Relaxed point defects in Cu3Nb2O8 (P-1)

Each is one defect in a periodic cell, named by the atoms that it adds and removes. Nearby atoms may have rearranged, and its site needn't be the most stable one. Unless it was free, the lattice is the bulk crystal's, which may come from another functional.

One O vacancy (Cu24Nb16O63, net moment 2 μB), relaxed in r2SCAN:
103
Lattice="-4.4692 -9.9799 0.0358 -9.6341 1.6638 5.6736 8.1644 -4.8977 -17.2137" pbc="T T T"
O 5.214 -8.298 -16.282
O 3.034 -13.3 -16.208
O 2.305 -10.554 -15.109
O 4.52 -5.556 -15.121
O -0.41 -10.419 -13.81
O 1.831 -5.442 -13.787
Nb 1.328 -11.078 -13.467
Nb 3.592 -6.07 -13.461
Cu -1.295 -8.941 -12.941
Cu 1.014 -3.953 -12.85
O 2.106 -9.754 -12.428
O 4.395 -4.769 -12.429
O -4.314 -12.34 -12.063
O -2.123 -7.354 -12.126
O 3.108 -7.4 -12.062
O 0.866 -12.355 -12.031
Cu -5.922 -13.185 -11.48
Cu -0.752 -13.178 -11.459
Cu 1.444 -8.186 -11.523
O -0.237 -8.985 -10.876
O 2.112 -4.02 -10.914
O 0.931 -6.631 -10.59
O -1.403 -11.615 -10.502
Cu -1.058 -7.323 -10.242
Cu -3.154 -12.432 -10.003
Nb -0.425 -10.332 -9.556
Nb -3.587 -5.34 -9.559
Nb -5.804 -10.303 -9.527
Nb 1.666 -5.363 -9.507
O 0.101 -3.895 -9.39
O -1.855 -5.973 -9.204
O -4.025 -10.919 -9.119
O -1.645 -10.419 -8.121
O -4.888 -8.763 -8.116
O 0.422 -8.794 -8.111
O -2.632 -3.77 -8.11
O 2.633 -3.838 -8.142
O -6.766 -10.834 -7.893
O 0.669 -5.87 -7.881
O -4.539 -5.85 -7.913
Nb -0.885 -4.43 -7.788
Nb -3.279 -9.616 -7.521
Cu -5.711 -7.307 -7.178
Cu -0.524 -7.336 -7.246
Cu -3.451 -2.302 -7.182
O -2.327 -8.119 -6.91
O -0.141 -3.138 -6.687
Cu 1.798 -3.103 -6.585
O -1.355 -5.779 -6.383
O -3.665 -10.597 -6.046
Cu -2.98 -6.624 -5.856
Cu -0.752 -1.638 -5.684
O -4.572 -7.489 -5.213
O -2.367 -2.499 -5.218
O -3.632 -5.102 -4.829
O -5.918 -10.067 -4.721
Cu -7.646 -10.912 -4.367
Cu -5.423 -5.882 -4.424
Cu -0.276 -5.877 -4.402
Cu -2.442 -10.857 -4.251
Nb -5.053 -8.74 -3.754
Nb -2.837 -3.801 -3.796
O -4.337 -2.347 -3.69
O -6.559 -7.307 -3.641
O -1.411 -7.319 -3.608
O 0.836 -2.341 -3.607
O -8.437 -9.435 -3.451
O -6.235 -4.407 -3.499
O -3.319 -9.379 -3.355
O -1.08 -4.402 -3.447
O -4.108 -7.163 -2.31
O -1.874 -2.156 -2.335
O -6.005 -9.228 -2.082
O -3.755 -4.272 -2.12
Nb -7.496 -7.783 -1.976
Nb -2.377 -7.836 -1.959
Nb -5.295 -2.821 -2.041
Nb -0.153 -2.802 -1.98
Cu -4.95 -5.685 -1.403
Cu -2.717 -0.687 -1.404
O -4.494 -1.482 -1.022
O -6.701 -6.489 -0.934
O -8.039 -9.075 -0.583
O -5.811 -4.096 -0.618
Cu -2.292 -4.925 -0.067
Cu -9.626 -9.942 0.02
Cu -7.419 -4.943 -0.023
O -9.037 -5.788 0.523
O -3.855 -5.808 0.569
O -6.774 -0.793 0.559
O -1.615 -0.8 0.574
O -10.322 -8.389 0.935
O -8.099 -3.396 0.933
Cu -6.922 -9.201 1.403
Cu -4.701 -4.217 1.365
Nb -9.518 -7.072 1.96
Nb -7.286 -2.118 2.022
O -7.769 -7.723 2.303
O -5.541 -2.755 2.301
O -10.47 -7.596 3.608
O -8.234 -2.627 3.634
O -11.2 -4.839 4.737
O -8.954 0.141 4.735
